Relaxed structures: Mg3HgTe4

In Mg3HgTe4, a fraction x of the Te atoms was replaced by Se. Every composition used one cell of 8 atoms with 4 of these sites, and the atoms and the lattice relaxed.

Mg3HgTe4 (P-43m), relaxed in HSE06 (VASP):
{"group": "P-43m", "cell": {"a": 6.484}, "sites": [["Hg", "1a", 0, 0, 0], ["Mg", "3c", 0, 0.5, 0.5], ["Te", "4e", 0.2536, 0.2536, 0.2536]]}

Mg3HgTe4 (P-43m), relaxed in PBEsol+D3 (GPAW):
{"group": "P-43m", "cell": {"a": 6.387}, "sites": [["Hg", "1a", 0, 0, 0], ["Mg", "3c", 0, 0.5, 0.5], ["Te", "4e", 0.2532, 0.2532, 0.2532]]}

Mg3HgTe4 (P-43m), relaxed in mBEEF (VASP):
{"group": "P-43m", "cell": {"a": 6.477}, "sites": [["Hg", "1a", 0, 0, 0], ["Mg", "3c", 0, 0.5, 0.5], ["Te", "4e", 0.2528, 0.2528, 0.2528]]}

Mg3HgTe4 (P-43m), relaxed in PBE0 (VASP):
{"group": "P-43m", "cell": {"a": 6.481}, "sites": [["Hg", "1a", 0, 0, 0], ["Mg", "3c", 0, 0.5, 0.5], ["Te", "4e", 0.2535, 0.2535, 0.2535]]}

Mg3HgTe4 (P-43m), relaxed in WC (SIESTA):
{"group": "P-43m", "cell": {"a": 6.488}, "sites": [["Hg", "1a", 0, 0, 0], ["Mg", "3c", 0, 0.5, 0.5], ["Te", "4e", 0.2521, 0.2521, 0.2521]]}

Mg3HgTe3Se (R3m), relaxed in HSE06 (VASP):
{"group": "R3m", "cell": {"a": 9.005, "c": 10.999}, "sites": [["Hg", "3a", 0, 0, 0.991], ["Mg", "9b", 0.0229, 0.5114, 0.9997], ["Se", "3a", 0, 0, 0.2505], ["Te", "9b", 0.0121, 0.5061, 0.2531]]}

Mg3HgTe3Se (R3m), relaxed in PBEsol (VASP):
{"group": "R3m", "cell": {"a": 8.973, "c": 10.94}, "sites": [["Hg", "3a", 0, 0, 0.9894], ["Mg", "9b", 0.0244, 0.5122, 0.0002], ["Se", "3a", 0, 0, 0.2472], ["Te", "9b", 0.0127, 0.5064, 0.2542]]}

Mg3HgTe3Se (R3m), relaxed in PBEsol+D3 (GPAW):
{"group": "R3m", "cell": {"a": 8.887, "c": 10.763}, "sites": [["Hg", "3a", 0, 0, 0.9833], ["Mg", "9b", 0.0274, 0.5137, 0.0012], ["Se", "3a", 0, 0, 0.2441], ["Te", "9b", 0.0153, 0.5077, 0.2564]]}

Mg3HgTe3Se (R3m), relaxed in mBEEF (VASP):
{"group": "R3m", "cell": {"a": 8.981, "c": 11.115}, "sites": [["Hg", "3a", 0, 0, 0.9702], ["Mg", "9b", 0.0279, 0.514, 0.0036], ["Se", "3a", 0, 0, 0.2531], ["Te", "9b", 0.0147, 0.5074, 0.2553]]}

Mg3HgTe2Se2 (Cmm2), relaxed in PBEsol (VASP):
{"group": "Cmm2", "cell": {"a": 8.808, "b": 8.811, "c": 6.197}, "sites": [["Hg", "2a", 0, 0, 0.9936], ["Mg", "2b", 0, 0.5, 0.041], ["Mg", "4c", 0.25, 0.25, 0.4774], ["Se", "4e", 0, 0.2496, 0.2575], ["Te", "4d", 0.2374, 0.5, 0.7478]]}

Mg3HgTe2Se2 (Cmm2), relaxed in PBEsol+D3 (GPAW):
{"group": "Cmm2", "cell": {"a": 8.717, "b": 8.742, "c": 6.101}, "sites": [["Hg", "2a", 0, 0, 0.0096], ["Mg", "2b", 0, 0.5, 0.9558], ["Mg", "4c", 0.25, 0.25, 0.5232], ["Se", "4d", 0.2482, 0, 0.7419], ["Te", "4e", 0, 0.2642, 0.2521]]}

Mg3HgTe2Se2 (Cmm2), relaxed in mBEEF (VASP):
{"group": "Cmm2", "cell": {"a": 8.812, "b": 8.859, "c": 6.224}, "sites": [["Hg", "2a", 0, 0, 0.9871], ["Mg", "2b", 0, 0.5, 0.0409], ["Mg", "4c", 0.25, 0.25, 0.4784], ["Se", "4e", 0, 0.2524, 0.2594], ["Te", "4d", 0.238, 0.5, 0.7481]]}

Mg3HgTe2Se2 (Cmm2), relaxed in PBE0 (VASP):
{"group": "Cmm2", "cell": {"a": 8.832, "b": 8.839, "c": 6.222}, "sites": [["Hg", "2a", 0, 0, 0.9968], ["Mg", "2b", 0, 0.5, 0.037], ["Mg", "4c", 0.25, 0.25, 0.4777], ["Se", "4e", 0, 0.252, 0.2582], ["Te", "4d", 0.2389, 0.5, 0.7472]]}

Mg3HgTe2Se2 (Cmm2), relaxed in WC (SIESTA):
{"group": "Cmm2", "cell": {"a": 8.859, "b": 8.866, "c": 6.22}, "sites": [["Hg", "2a", 0, 0, 0.9975], ["Mg", "2b", 0, 0.5, 0.9665], ["Mg", "4c", 0.25, 0.25, 0.522], ["Se", "4d", 0.2492, 0.5, 0.7437], ["Te", "4e", 0, 0.2592, 0.2523]]}

Mg3HgTeSe3 (R3m), relaxed in PBEsol (VASP):
{"group": "R3m", "cell": {"a": 8.642, "c": 10.54}, "sites": [["Hg", "3a", 0, 0, 0.9992], ["Mg", "9b", 0.176, 0.3519, 0.3345], ["Se", "9b", 0.0056, 0.5028, 0.2457], ["Te", "3a", 0, 0, 0.26]]}

Mg3HgTeSe3 (R3m), relaxed in PBEsol+D3 (GPAW):
{"group": "R3m", "cell": {"a": 8.548, "c": 10.43}, "sites": [["Hg", "3a", 0, 0, 0.9994], ["Mg", "9b", 0.1761, 0.3521, 0.3345], ["Se", "9b", 0.0056, 0.5028, 0.2455], ["Te", "3a", 0, 0, 0.2606]]}

Mg3HgTeSe3 (R3m), relaxed in mBEEF (VASP):
{"group": "R3m", "cell": {"a": 8.671, "c": 10.553}, "sites": [["Hg", "3a", 0, 0, 0.001], ["Mg", "9b", 0.1757, 0.3514, 0.3345], ["Se", "9b", 0.0078, 0.5039, 0.2455], ["Te", "3a", 0, 0, 0.259]]}

Mg3HgSe4 (P-43m), relaxed in HSE06 (VASP):
{"group": "P-43m", "cell": {"a": 6.001}, "sites": [["Hg", "1a", 0, 0, 0], ["Mg", "3c", 0, 0.5, 0.5], ["Se", "4e", 0.2573, 0.2573, 0.2573]]}

Mg3HgSe4 (P-43m), relaxed in PBEsol+D3 (GPAW):
{"group": "P-43m", "cell": {"a": 5.923}, "sites": [["Hg", "1a", 0, 0, 0], ["Mg", "3c", 0, 0.5, 0.5], ["Se", "4e", 0.2572, 0.2572, 0.2572]]}

Mg3HgSe4 (P-43m), relaxed in mBEEF (VASP):
{"group": "P-43m", "cell": {"a": 5.996}, "sites": [["Hg", "1a", 0, 0, 0], ["Mg", "3c", 0, 0.5, 0.5], ["Se", "4e", 0.2576, 0.2576, 0.2576]]}

Mg3HgSe4 (P-43m), relaxed in PBE0 (VASP):
{"group": "P-43m", "cell": {"a": 5.999}, "sites": [["Hg", "1a", 0, 0, 0], ["Mg", "3c", 0, 0.5, 0.5], ["Se", "4e", 0.2573, 0.2573, 0.2573]]}

Mg3HgSe4 (P-43m), relaxed in WC (SIESTA):
{"group": "P-43m", "cell": {"a": 6.017}, "sites": [["Hg", "1a", 0, 0, 0], ["Mg", "3c", 0, 0.5, 0.5], ["Se", "4e", 0.2564, 0.2564, 0.2564]]}
